Relaxed crystal structures

ZnFeO2 (Pna21), relaxed in r2SCAN+U:
{"group": "Pna2_1", "cell": {"a": 5.843, "b": 6.47, "c": 5.151}, "sites": [["Fe", "4a", 0.094, 0.1147, 0], ["Zn", "4a", 0.0763, 0.6271, 0.0137], ["O", "4a", 0.1017, 0.1285, 0.4051], ["O", "4a", 0.0816, 0.6257, 0.4009]]}

FeO (Pnma), relaxed in r2SCAN+U:
{"group": "Pnma", "cell": {"a": 6.002, "b": 4.491, "c": 7.017}, "sites": [["Fe", "4c", 0.0579, 0.25, 0.135], ["Fe", "4c", 0.107, 0.25, 0.6115], ["O", "4c", 0.4064, 0.25, 0.1158], ["O", "4c", 0.433, 0.25, 0.6312]]}

Fe3InGaO6 (P1), relaxed in r2SCAN+U:
{"group": "P1", "cell": {"a": 3.291, "b": 3.311, "c": 13.956, "alpha": 84.08, "beta": 84.44, "gamma": 62.02}, "sites": [["Fe", "1a", 0, 0, 0], ["Fe", "1a", 0.0949, 0.1143, 0.6313], ["Fe", "1a", 0.6002, 0.6768, 0.1881], ["In", "1a", 0.8151, 0.9254, 0.4096], ["Ga", "1a", 0.71, 0.7181, 0.8159], ["O", "1a", 0.047, 0.0573, 0.8169], ["O", "1a", 0.1292, 0.2353, 0.4875], ["O", "1a", 0.5011, 0.6139, 0.3331], ["O", "1a", 0.6708, 0.6697, 0.9563], ["O", "1a", 0.7444, 0.7573, 0.6763], ["O", "1a", 0.9567, 0.0332, 0.1444]]}

K2Fe3O4 (Ibam), relaxed in r2SCAN+U:
{"group": "Ibam", "cell": {"a": 5.047, "b": 8.985, "c": 11.711}, "sites": [["K", "8j", 0.2701, 0.3753, 0], ["Fe", "4a", 0, 0, 0.25], ["Fe", "8g", 0, 0.3167, 0.25], ["O", "16k", 0.2078, 0.1419, 0.1527]]}

K2Mg3O4 (Ibam), relaxed in r2SCAN+U:
{"group": "Ibam", "cell": {"a": 5.174, "b": 9.165, "c": 11.626}, "sites": [["K", "8j", 0.2721, 0.3762, 0], ["Mg", "4a", 0, 0, 0.25], ["Mg", "8g", 0, 0.2913, 0.25], ["O", "16k", 0.205, 0.1399, 0.1613]]}
